Relaxed structures from a DFT study of AlHCp adsorbed on Al/Sc-terminated Al3Sc(111)

They can include metastable forms and reference structures, such as a clean host or a free molecule. Learned potentials proposed many of the starting structures, and made any amorphous part.

A slab (Al49C5H6Sc16), relaxed in rev-vdW-DF2 with the first 32 atoms held:
76
Lattice="11.5808 0 0 -5.7904 10.0292 0 0 0 25" pbc="T T F"
Sc 0 0 6
Al 2.895 0 6
Sc 5.79 0 6
Al 8.686 0 6
Al -1.448 2.507 6
Al 1.448 2.507 6
Al 4.343 2.507 6
Al 7.238 2.507 6
Sc -2.895 5.015 6
Al 0 5.015 6
Sc 2.895 5.015 6
Al 5.79 5.015 6
Al -4.343 7.522 6
Al -1.448 7.522 6
Al 1.448 7.522 6
Al 4.343 7.522 6
Al 1.448 0.836 8.364
Al 4.343 0.836 8.364
Al 7.238 0.836 8.364
Al 10.133 0.836 8.364
Sc 0 3.343 8.364
Al 2.895 3.343 8.364
Sc 5.79 3.343 8.364
Al 8.686 3.343 8.364
Al -1.448 5.85 8.364
Al 1.448 5.85 8.364
Al 4.343 5.85 8.364
Al 7.238 5.85 8.364
Sc -2.895 8.358 8.364
Al 0 8.358 8.364
Sc 2.895 8.358 8.364
Al 5.79 8.358 8.364
Sc 2.893 1.679 10.722
Sc 8.681 1.677 10.72
Al -2.888 6.709 10.747
Sc -0.005 6.685 10.726
Sc 5.788 6.699 10.732
Al -0.003 1.692 10.761
Al 5.788 1.713 10.773
Al -1.426 4.165 10.762
Al 1.415 4.163 10.77
Al 4.365 4.174 10.765
Al 7.207 4.17 10.765
Al 2.882 6.712 10.752
Al -4.312 9.183 10.769
Al -1.478 9.18 10.774
Al 1.464 9.183 10.767
Al 4.301 9.179 10.774
Sc -2.894 5.02 13.047
Sc 2.89 5.02 13.049
Sc 5.788 0.005 13.059
Sc 5.79 10.018 13.074
Al -1.432 2.539 13.22
Al 1.435 2.53 13.237
Al 5.784 5.008 13.213
Al -4.278 7.534 13.198
Al 1.458 7.542 13.247
Al 4.281 7.525 13.217
Al -2.88 10.023 13.239
Al 2.868 10.021 13.234
Al 4.359 2.533 13.266
Al 7.221 2.525 13.269
Al -0.008 4.988 13.255
Al -1.453 7.531 13.257
H 0.006 0.234 15.041
Al 5.82 8.587 15.371
H 6.286 5.795 16.355
C 6.08 6.784 16.758
H 3.84 6.857 16.773
C 4.791 7.346 16.971
H -3.452 7.668 16.992
C 7.051 7.776 17.084
C 4.963 8.679 17.45
C 6.359 8.94 17.528
H 4.167 9.384 17.676
H -4.764 9.884 17.811

A slab (Al49C5H6Sc16), relaxed in rev-vdW-DF2 with the first 32 atoms held:
76
Lattice="11.5808 0 0 -5.7904 10.0292 0 0 0 25" pbc="T T F"
Sc 0 0 6
Al 2.895 0 6
Sc 5.79 0 6
Al 8.686 0 6
Al -1.448 2.507 6
Al 1.448 2.507 6
Al 4.343 2.507 6
Al 7.238 2.507 6
Sc -2.895 5.015 6
Al 0 5.015 6
Sc 2.895 5.015 6
Al 5.79 5.015 6
Al -4.343 7.522 6
Al -1.448 7.522 6
Al 1.448 7.522 6
Al 4.343 7.522 6
Al 1.448 0.836 8.364
Al 4.343 0.836 8.364
Al 7.238 0.836 8.364
Al 10.133 0.836 8.364
Sc 0 3.343 8.364
Al 2.895 3.343 8.364
Sc 5.79 3.343 8.364
Al 8.686 3.343 8.364
Al -1.448 5.85 8.364
Al 1.448 5.85 8.364
Al 4.343 5.85 8.364
Al 7.238 5.85 8.364
Sc -2.895 8.358 8.364
Al 0 8.358 8.364
Sc 2.895 8.358 8.364
Al 5.79 8.358 8.364
Sc 2.886 1.677 10.726
Sc 8.684 1.672 10.723
Al 4.349 4.164 10.746
Sc -0.001 6.687 10.723
Sc 5.793 6.685 10.731
Al -4.327 9.195 10.746
Al -0.008 1.712 10.768
Al 5.785 1.703 10.771
Al -1.44 4.175 10.758
Al 1.409 4.165 10.768
Al 7.199 4.157 10.774
Al -2.895 6.731 10.773
Al 2.896 6.719 10.766
Al -1.477 9.183 10.771
Al 1.473 9.179 10.768
Al 4.314 9.176 10.766
Sc 0 0.003 13.045
Sc 2.893 5.013 13.045
Sc 5.791 0 13.058
Sc 8.671 5.024 13.078
Al -1.419 2.517 13.225
Al 4.357 2.519 13.246
Al 0.006 4.985 13.225
Al 5.758 4.96 13.203
Al 4.336 7.525 13.224
Al -4.311 7.578 13.202
Al -2.898 10.011 13.246
Al 1.429 2.518 13.27
Al 7.22 2.489 13.253
Al -1.44 7.546 13.252
Al 1.471 7.536 13.262
Al 2.895 10.002 13.263
H -2.703 4.907 15.045
Al 7.421 5.741 15.37
H 5.539 7.843 16.395
H 4.741 5.277 16.617
C 6.138 7.019 16.776
C 5.719 5.667 16.888
C -4.074 7.09 17.176
H -3.454 7.984 17.172
C 6.823 4.899 17.368
H 6.829 3.825 17.533
C 7.92 5.784 17.562
H -2.66 5.5 17.877

A slab (Al49C5H6Sc16), relaxed in rev-vdW-DF2 with the first 32 atoms held:
76
Lattice="11.5808 0 0 -5.7904 10.0292 0 0 0 25" pbc="T T F"
Sc 0 0 6
Al 2.895 0 6
Sc 5.79 0 6
Al 8.686 0 6
Al -1.448 2.507 6
Al 1.448 2.507 6
Al 4.343 2.507 6
Al 7.238 2.507 6
Sc -2.895 5.015 6
Al 0 5.015 6
Sc 2.895 5.015 6
Al 5.79 5.015 6
Al -4.343 7.522 6
Al -1.448 7.522 6
Al 1.448 7.522 6
Al 4.343 7.522 6
Al 1.448 0.836 8.364
Al 4.343 0.836 8.364
Al 7.238 0.836 8.364
Al 10.133 0.836 8.364
Sc 0 3.343 8.364
Al 2.895 3.343 8.364
Sc 5.79 3.343 8.364
Al 8.686 3.343 8.364
Al -1.448 5.85 8.364
Al 1.448 5.85 8.364
Al 4.343 5.85 8.364
Al 7.238 5.85 8.364
Sc -2.895 8.358 8.364
Al 0 8.358 8.364
Sc 2.895 8.358 8.364
Al 5.79 8.358 8.364
Sc 2.886 1.677 10.726
Sc 8.684 1.672 10.723
Al 4.349 4.164 10.745
Sc -0.001 6.687 10.723
Sc 5.793 6.685 10.731
Al -4.326 9.195 10.747
Al -0.007 1.711 10.769
Al 5.785 1.703 10.771
Al -1.44 4.174 10.758
Al 1.409 4.165 10.768
Al 7.199 4.156 10.773
Al -2.895 6.731 10.773
Al 2.896 6.719 10.766
Al -1.477 9.183 10.771
Al 1.474 9.178 10.768
Al 4.315 9.176 10.767
Sc 0.001 0.002 13.046
Sc 2.893 5.013 13.045
Sc 5.791 -0.001 13.058
Sc 8.671 5.023 13.076
Al -1.418 2.516 13.225
Al 4.357 2.519 13.246
Al 0.007 4.985 13.225
Al 5.758 4.96 13.201
Al 4.337 7.524 13.224
Al -4.311 7.577 13.205
Al -2.898 10.011 13.246
Al 1.429 2.518 13.27
Al 7.221 2.489 13.253
Al -1.441 7.546 13.251
Al 1.471 7.535 13.262
Al 2.895 10.001 13.263
H -2.697 4.905 15.043
Al 7.419 5.726 15.37
H 5.464 7.754 16.396
H 4.769 5.159 16.633
C 6.096 6.956 16.778
C 5.732 5.59 16.898
C 7.463 7.084 17.17
H -3.534 8.001 17.16
C 6.867 4.868 17.377
H 6.918 3.796 17.545
C 7.929 5.797 17.56
H -2.639 5.553 17.87

A slab (Al49C5H6Sc16), relaxed in rev-vdW-DF2 with the first 32 atoms held:
76
Lattice="11.5808 0 0 -5.7904 10.0292 0 0 0 25" pbc="T T F"
Sc 0 0 6
Al 2.895 0 6
Sc 5.79 0 6
Al 8.686 0 6
Al -1.448 2.507 6
Al 1.448 2.507 6
Al 4.343 2.507 6
Al 7.238 2.507 6
Sc -2.895 5.015 6
Al 0 5.015 6
Sc 2.895 5.015 6
Al 5.79 5.015 6
Al -4.343 7.522 6
Al -1.448 7.522 6
Al 1.448 7.522 6
Al 4.343 7.522 6
Al 1.448 0.836 8.364
Al 4.343 0.836 8.364
Al 7.238 0.836 8.364
Al 10.133 0.836 8.364
Sc 0 3.343 8.364
Al 2.895 3.343 8.364
Sc 5.79 3.343 8.364
Al 8.686 3.343 8.364
Al -1.448 5.85 8.364
Al 1.448 5.85 8.364
Al 4.343 5.85 8.364
Al 7.238 5.85 8.364
Sc -2.895 8.358 8.364
Al 0 8.358 8.364
Sc 2.895 8.358 8.364
Al 5.79 8.358 8.364
Sc 2.893 1.678 10.722
Sc 8.681 1.677 10.72
Al -2.888 6.708 10.747
Sc -0.005 6.685 10.726
Sc 5.788 6.698 10.731
Al -0.003 1.692 10.761
Al 5.788 1.712 10.772
Al -1.426 4.164 10.761
Al 1.415 4.162 10.77
Al 4.365 4.173 10.764
Al 7.207 4.17 10.765
Al 2.882 6.711 10.752
Al -4.312 9.182 10.77
Al -1.478 9.179 10.775
Al 1.465 9.182 10.768
Al 4.301 9.179 10.774
Sc -2.894 5.02 13.046
Sc 2.889 5.019 13.047
Sc 5.788 0.005 13.059
Sc 5.79 10.017 13.077
Al -1.432 2.538 13.22
Al 1.435 2.529 13.237
Al 5.784 5.008 13.215
Al -4.278 7.533 13.198
Al 1.457 7.541 13.247
Al 4.28 7.524 13.215
Al -2.88 10.022 13.24
Al 2.867 10.021 13.234
Al 4.359 2.532 13.266
Al 7.221 2.525 13.269
Al -0.008 4.988 13.255
Al -1.453 7.531 13.258
H 0.008 0.228 15.045
Al 5.814 8.58 15.372
H 6.625 5.87 16.375
H 4.032 6.554 16.66
C 6.253 6.814 16.767
C 4.888 7.176 16.911
C -4.532 7.936 17.148
H -3.446 7.988 17.117
C 4.834 8.518 17.395
C 6.17 8.979 17.556
H 3.931 9.094 17.582
H -5.113 9.978 17.864

A slab (Al49C5H6Sc16), relaxed in rev-vdW-DF2 with the first 32 atoms held:
76
Lattice="11.5808 0 0 -5.7904 10.0292 0 0 0 25" pbc="T T F"
Sc 0 0 6
Al 2.895 0 6
Sc 5.79 0 6
Al 8.686 0 6
Al -1.448 2.507 6
Al 1.448 2.507 6
Al 4.343 2.507 6
Al 7.238 2.507 6
Sc -2.895 5.015 6
Al 0 5.015 6
Sc 2.895 5.015 6
Al 5.79 5.015 6
Al -4.343 7.522 6
Al -1.448 7.522 6
Al 1.448 7.522 6
Al 4.343 7.522 6
Al 1.448 0.836 8.364
Al 4.343 0.836 8.364
Al 7.238 0.836 8.364
Al 10.133 0.836 8.364
Sc 0 3.343 8.364
Al 2.895 3.343 8.364
Sc 5.79 3.343 8.364
Al 8.686 3.343 8.364
Al -1.448 5.85 8.364
Al 1.448 5.85 8.364
Al 4.343 5.85 8.364
Al 7.238 5.85 8.364
Sc -2.895 8.358 8.364
Al 0 8.358 8.364
Sc 2.895 8.358 8.364
Al 5.79 8.358 8.364
Sc 2.893 1.674 10.722
Sc 8.681 1.676 10.728
Al -1.444 4.169 10.746
Sc -0.003 6.689 10.72
Sc 5.784 6.687 10.726
Al -0.01 1.692 10.753
Al 5.787 1.703 10.77
Al 1.4 4.155 10.785
Al 4.357 4.167 10.755
Al 7.198 4.163 10.768
Al -2.897 6.722 10.768
Al 2.889 6.719 10.759
Al -4.32 9.182 10.766
Al -1.479 9.178 10.773
Al 1.465 9.185 10.765
Al 4.308 9.177 10.768
Sc 11.576 0.002 13.05
Sc 8.681 5.014 13.047
Sc 5.788 0.002 13.06
Sc 2.881 5.01 13.062
Al -1.413 2.537 13.214
Al 1.46 2.461 13.246
Al 4.382 2.517 13.219
Al -0.039 5.045 13.215
Al 5.795 4.978 13.223
Al 4.32 7.549 13.237
Al 1.467 7.558 13.219
Al 7.228 2.514 13.271
Al -4.333 7.535 13.26
Al -1.47 7.533 13.257
Al -2.903 10 13.251
Al 2.889 10.011 13.257
H 3.13 5.14 15.021
Al 1.644 4.371 15.374
H -0.336 2.432 16.443
H -0.952 5.049 16.662
C 0.324 3.214 16.812
C 0 4.593 16.922
H 2.246 2.117 17.192
C 1.689 3.051 17.198
C 1.159 5.284 17.389
H 1.244 6.356 17.542
C 2.195 4.327 17.571
H 3.218 4.545 17.868
